Relaxed structures: Fm-3m Rh2P(100) on F-43m CdSe(100)

5 cells of Rh2P(100) on 4 of CdSe(100), with [031] along [01-1]; the film is strained by −0.6% and −0.6% in the plane and +0.4% along its normal. The learned potential PET-MAD placed the film on the substrate, for up to three pairs of terminations. DFT then relaxed up to 6 Å on each side of the interface, with the rest of the substrate held and the rest of the film rigid, and the same atoms of each slab alone.

The interface (32 Cd, 25 P, 50 Rh and 32 Se atoms), relaxed in r2SCAN+rVV10:
139
Lattice="0 8.6421 0 -8.6421 0 0 0 0 50.4" pbc="T T F"
Cd -4.329 4.314 7.493
Cd -0.008 8.635 7.493
Se -2.452 -0.001 7.611
Se -6.773 4.32 7.611
Se -1.885 4.318 7.611
Se -6.205 8.639 7.611
Cd -6.486 2.158 9.168
Cd -2.165 2.159 9.171
Cd -6.486 6.48 9.171
Cd -2.165 6.479 9.168
Se -0.004 2.148 10.718
Se -4.327 2.174 10.719
Se -4.325 6.469 10.718
Se -0.006 6.495 10.719
Cd -4.321 0 12.235
Cd 0 0 12.235
Cd -4.321 4.321 12.235
Cd 0 4.321 12.235
Se -6.482 0 13.763
Se -2.16 0 13.763
Se -6.482 4.321 13.763
Se -2.16 4.321 13.763
Cd -6.482 2.16 15.291
Cd -2.16 2.16 15.291
Cd -6.482 6.482 15.291
Cd -2.16 6.482 15.291
Se -4.321 2.16 16.819
Se 0 2.16 16.819
Se -4.321 6.482 16.819
Se 0 6.482 16.819
Cd -4.321 0 18.346
Cd 0 0 18.346
Cd -4.321 4.321 18.346
Cd 0 4.321 18.346
Se -6.482 0 19.874
Se -2.16 0 19.874
Se -6.482 4.321 19.874
Se -2.16 4.321 19.874
Cd -6.482 2.16 21.402
Cd -2.16 2.16 21.402
Cd -6.482 6.482 21.402
Cd -2.16 6.482 21.402
Se -4.321 2.16 22.929
Se 0 2.16 22.929
Se -4.321 6.482 22.929
Se 0 6.482 22.929
Cd -4.321 0 24.457
Cd 0 0 24.457
Cd -4.321 4.321 24.457
Cd 0 4.321 24.457
Se -2.135 3.755 25.886
Se -6.414 0.557 25.954
Se -6.506 4.336 25.981
Se -2.159 8.612 25.993
Cd -2.518 6.152 26.812
Cd -6.787 6.815 26.836
Cd -1.27 3.752 28.455
Se -4.62 6.437 28.519
Cd -5.225 0.543 28.564
Cd -6.897 4.12 28.625
Se -0.219 6.366 28.551
Cd -2.297 8.613 28.735
Se -7.999 1.313 29.125
Se -4.058 3.209 29.19
Rh -5.951 2.362 30.609
Rh -5.096 4.99 30.59
Rh -3.379 1.458 30.71
Rh -8.517 3.146 30.693
Rh -1.623 6.645 30.727
Rh -4.259 7.537 30.745
Rh -2.505 4.054 30.824
Rh -7.723 5.768 30.784
Rh -6.87 8.452 30.751
Rh -0.84 0.608 30.864
P -5.111 0.627 32.071
P -1.63 2.369 32.128
P -6.788 4.093 32.063
P -3.345 5.853 32.06
P -8.55 7.508 32.103
Rh -5.941 2.363 33.43
Rh -8.531 3.229 33.449
Rh -5.064 4.967 33.411
Rh -0.754 0.63 33.515
Rh -3.351 1.509 33.457
Rh -2.479 4.108 33.5
Rh -7.662 5.805 33.484
Rh -1.626 6.686 33.465
Rh -4.208 7.569 33.466
Rh -6.809 8.399 33.471
P -7.66 1.507 34.836
P -4.216 3.237 34.828
P -0.749 4.961 34.844
P -5.932 6.685 34.837
P -2.489 8.419 34.847
Rh -0.753 0.641 36.211
Rh -3.346 1.505 36.211
Rh -5.938 2.369 36.211
Rh -8.531 3.234 36.211
Rh -2.481 4.098 36.211
Rh -5.074 4.962 36.211
Rh -7.667 5.826 36.211
Rh -1.617 6.691 36.211
Rh -4.21 7.555 36.211
Rh -6.803 8.419 36.211
P -5.074 0.641 37.59
P -1.617 2.369 37.59
P -6.803 4.098 37.59
P -3.346 5.826 37.59
P -8.531 7.555 37.59
Rh -0.754 0.64 38.954
Rh -3.347 1.503 38.955
Rh -5.939 2.368 38.954
Rh -8.532 3.232 38.955
Rh -2.482 4.096 38.954
Rh -5.075 4.96 38.955
Rh -7.668 5.825 38.954
Rh -1.618 6.689 38.955
Rh -4.211 7.553 38.954
Rh -6.804 8.417 38.955
P -7.668 1.504 40.324
P -4.211 3.233 40.324
P -0.754 4.961 40.324
P -5.939 6.69 40.324
P -2.482 8.418 40.324
Rh -0.754 0.64 41.709
Rh -3.346 1.505 41.71
Rh -5.94 2.368 41.709
Rh -8.531 3.233 41.71
Rh -2.483 4.097 41.709
Rh -5.074 4.962 41.71
Rh -7.668 5.825 41.709
Rh -1.617 6.69 41.71
Rh -4.211 7.553 41.709
Rh -6.803 8.419 41.71
P -5.074 0.64 42.933
P -1.617 2.368 42.933
P -6.803 4.096 42.933
P -3.346 5.825 42.933
P -8.531 7.553 42.933

The strained slab of Fm-3m Rh2P(100) alone (25 P and 50 Rh atoms), relaxed in r2SCAN+rVV10:
75
Lattice="0 8.6421 0 -8.6421 0 0 0 0 25.6" pbc="T T F"
Rh -0.757 0.632 6.724
Rh -3.35 1.497 6.724
Rh -5.942 2.361 6.724
Rh -8.535 3.225 6.724
Rh -2.486 4.089 6.724
Rh -5.078 4.954 6.724
Rh -7.671 5.817 6.724
Rh -1.621 6.682 6.724
Rh -4.214 7.546 6.724
Rh -6.807 8.411 6.724
P -5.078 0.632 7.984
P -1.621 2.36 7.984
P -6.806 4.088 7.984
P -3.349 5.817 7.984
P -8.535 7.545 7.984
Rh -0.757 0.631 9.398
Rh -3.35 1.495 9.398
Rh -5.942 2.36 9.398
Rh -8.535 3.224 9.398
Rh -2.486 4.088 9.398
Rh -5.078 4.952 9.398
Rh -7.671 5.816 9.398
Rh -1.621 6.681 9.398
Rh -4.214 7.545 9.398
Rh -6.807 8.409 9.398
P -7.671 1.495 10.76
P -4.214 3.224 10.76
P -0.757 4.952 10.76
P -5.942 6.68 10.76
P -2.486 8.409 10.76
Rh -0.757 0.631 12.128
Rh -3.35 1.495 12.128
Rh -5.943 2.359 12.128
Rh -8.535 3.223 12.128
Rh -2.486 4.088 12.128
Rh -5.079 4.952 12.128
Rh -7.671 5.816 12.128
Rh -1.622 6.68 12.128
Rh -4.214 7.545 12.128
Rh -6.807 8.409 12.128
P -5.079 0.631 13.508
P -1.622 2.359 13.508
P -6.807 4.088 13.508
P -3.35 5.816 13.508
P -8.535 7.545 13.508
Rh -0.758 0.629 14.871
Rh -3.351 1.493 14.872
Rh -5.944 2.358 14.871
Rh -8.537 3.221 14.872
Rh -2.487 4.086 14.871
Rh -5.08 4.95 14.872
Rh -7.672 5.815 14.871
Rh -1.623 6.678 14.872
Rh -4.215 7.543 14.871
Rh -6.808 8.407 14.872
P -7.672 1.494 16.241
P -4.215 3.223 16.241
P -0.758 4.951 16.241
P -5.944 6.679 16.241
P -2.487 8.408 16.241
Rh -0.759 0.63 17.627
Rh -3.35 1.495 17.627
Rh -5.944 2.358 17.627
Rh -8.536 3.223 17.627
Rh -2.487 4.087 17.627
Rh -5.079 4.952 17.627
Rh -7.672 5.815 17.627
Rh -1.622 6.68 17.627
Rh -4.216 7.543 17.627
Rh -6.807 8.408 17.627
P -5.079 0.629 18.85
P -1.622 2.358 18.85
P -6.807 4.086 18.85
P -3.35 5.815 18.85
P -8.536 7.543 18.85

The interface (32 Cd, 25 P, 50 Rh and 32 Se atoms), relaxed in r2SCAN+rVV10:
139
Lattice="0 8.6421 0 -8.6421 0 0 0 0 51.2" pbc="T T F"
Se -6.499 4.314 6.804
Se -2.178 8.635 6.804
Cd -2.158 1.644 8.677
Cd -6.486 2.676 8.688
Cd -6.479 5.965 8.677
Cd -2.165 6.997 8.688
Se -4.322 2.162 10.134
Se -0.007 2.163 10.141
Se -4.329 6.485 10.141
Se -0.001 6.483 10.134
Cd -8.619 0.001 11.681
Cd -4.342 0.005 11.684
Cd -4.298 4.322 11.681
Cd -0.021 4.327 11.684
Se -6.482 0 13.202
Se -2.16 0 13.202
Se -6.482 4.321 13.202
Se -2.16 4.321 13.202
Cd -6.482 2.16 14.73
Cd -2.16 2.16 14.73
Cd -6.482 6.482 14.73
Cd -2.16 6.482 14.73
Se -4.321 2.16 16.258
Se 0 2.16 16.258
Se -4.321 6.482 16.258
Se 0 6.482 16.258
Cd -4.321 0 17.785
Cd 0 0 17.785
Cd -4.321 4.321 17.785
Cd 0 4.321 17.785
Se -6.482 0 19.313
Se -2.16 0 19.313
Se -6.482 4.321 19.313
Se -2.16 4.321 19.313
Cd -6.482 2.16 20.841
Cd -2.16 2.16 20.841
Cd -6.482 6.482 20.841
Cd -2.16 6.482 20.841
Se -4.321 2.16 22.369
Se 0 2.16 22.369
Se -4.321 6.482 22.369
Se 0 6.482 22.369
Cd -4.321 0 23.896
Cd 0 0 23.896
Cd -4.321 4.321 23.896
Cd 0 4.321 23.896
Se -6.482 0 25.424
Se -2.16 0 25.424
Se -6.482 4.321 25.424
Se -2.16 4.321 25.424
Cd -6.481 2.117 26.954
Cd -1.999 2.2 26.963
Cd -2.313 6.441 26.964
Cd -6.48 6.524 26.951
Se -4.202 1.67 28.379
Se -0.111 6.978 28.381
Se -8.543 2.649 28.544
Se -4.417 6.003 28.546
Cd -0.686 0.602 30.021
Cd -3.618 8.05 30.025
Cd -5.567 3.072 30.104
Cd -7.36 5.609 30.113
Se -6.472 0.013 30.509
Se -2.146 4.33 30.832
Rh -4.755 0.902 32.214
Rh -7.335 1.72 32.197
Rh -1.256 2.536 32.16
Rh -3.872 3.471 32.234
Rh -0.419 5.191 32.233
Rh -3.036 6.125 32.161
Rh -5.6 6.946 32.197
Rh -8.181 7.764 32.215
Rh -2.149 0.009 32.251
Rh -6.467 4.331 32.285
P -3.008 1.729 33.518
P -8.198 3.449 33.52
P -4.737 5.215 33.519
P -1.285 6.933 33.518
P -6.468 0.011 33.576
Rh -4.728 0.874 34.941
Rh -7.33 1.747 34.936
Rh -1.285 2.602 34.913
Rh -3.876 3.47 34.943
Rh -0.416 5.194 34.942
Rh -3.007 6.061 34.914
Rh -5.604 6.916 34.936
Rh -8.207 7.789 34.941
Rh -2.146 0.01 34.966
Rh -6.467 4.332 34.975
P -0.417 0.879 36.309
P -5.601 2.603 36.311
P -2.146 4.331 36.298
P -7.333 6.061 36.311
P -3.874 7.784 36.308
Rh -2.146 0.011 37.678
Rh -4.739 0.875 37.678
Rh -7.331 1.739 37.678
Rh -1.282 2.603 37.678
Rh -3.874 3.467 37.678
Rh -6.467 4.331 37.678
Rh -0.417 5.196 37.678
Rh -3.01 6.06 37.678
Rh -5.603 6.924 37.678
Rh -8.195 7.788 37.678
P -6.467 0.011 39.058
P -3.01 1.739 39.058
P -8.195 3.467 39.058
P -4.739 5.196 39.058
P -1.282 6.924 39.058
Rh -2.147 0.009 40.422
Rh -4.74 0.873 40.422
Rh -7.332 1.738 40.422
Rh -1.283 2.601 40.422
Rh -3.875 3.466 40.422
Rh -6.468 4.33 40.422
Rh -0.418 5.194 40.422
Rh -3.011 6.058 40.422
Rh -5.604 6.923 40.422
Rh -8.197 7.786 40.422
P -0.418 0.874 41.792
P -5.604 2.602 41.792
P -2.147 4.331 41.792
P -7.332 6.059 41.792
P -3.875 7.788 41.792
Rh -2.147 0.009 43.177
Rh -4.739 0.874 43.177
Rh -7.332 1.738 43.177
Rh -1.282 2.603 43.177
Rh -3.876 3.466 43.177
Rh -6.467 4.331 43.177
Rh -0.419 5.194 43.177
Rh -3.01 6.06 43.177
Rh -5.604 6.923 43.177
Rh -8.196 7.788 43.177
P -6.467 0.009 44.4
P -3.01 1.738 44.4
P -8.196 3.466 44.4
P -4.739 5.194 44.4
P -1.282 6.923 44.4
